Relaxed crystal structures

Cu3AsSe3S (Cm), relaxed in HSE06:
{"group": "Cm", "cell": {"a": 7.782, "b": 7.847, "c": 6.669, "beta": 125.19}, "sites": [["Cu", "2a", 0, 0, 0], ["Cu", "4b", 0.0201, 0.2641, 0.5246], ["As", "2a", 0.5199, 0, 0.01], ["Se", "2a", 0.1458, 0, 0.753], ["Se", "4b", 0.1405, 0.2541, 0.2626], ["S", "2a", 0.6336, 0, 0.7679]]}
